Relaxed crystal structures

Tl2Mn2(SO4)3 (P213), relaxed in r2SCAN+U:
{"group": "P2_13", "cell": {"a": 10.231}, "sites": [["Tl", "4a", 0.051, 0.051, 0.051], ["Tl", "4a", 0.8201, 0.8201, 0.8201], ["Mn", "4a", 0.3346, 0.3346, 0.3346], ["Mn", "4a", 0.5955, 0.5955, 0.5955], ["S", "12b", 0.0175, 0.218, 0.3759], ["O", "12b", 0.0021, 0.0576, 0.7394], ["O", "12b", 0.0024, 0.0807, 0.3312], ["O", "12b", 0.036, 0.806, 0.2253], ["O", "12b", 0.0982, 0.8439, 0.7471]]}

Mn2CrSbO6 (P21/c), relaxed in r2SCAN+U:
{"group": "P2_1/c", "cell": {"a": 5.225, "b": 5.375, "c": 9.17, "beta": 124.25}, "sites": [["Mn", "4e", 0.2334, 0.0517, 0.7471], ["Cr", "2a", 0, 0, 0], ["Sb", "2d", 0.5, 0, 0.5], ["O", "4e", 0.1291, 0.1915, 0.4395], ["O", "4e", 0.2472, 0.694, 0.4344], ["O", "4e", 0.3714, 0.0543, 0.2512]]}

Mn2CrSbO6 (R3), relaxed in r2SCAN+U:
{"group": "R3", "cell": {"a": 5.215, "c": 14.456}, "sites": [["Mn", "3a", 0, 0, 0.36], ["Mn", "3a", 0, 0, 0.632], ["Cr", "3a", 0, 0, 0.1533], ["Sb", "3a", 0, 0, 0.839], ["O", "9b", 0.3163, 0.0259, 0.2397], ["O", "9b", 0.6857, 0.9756, 0.7525]]}
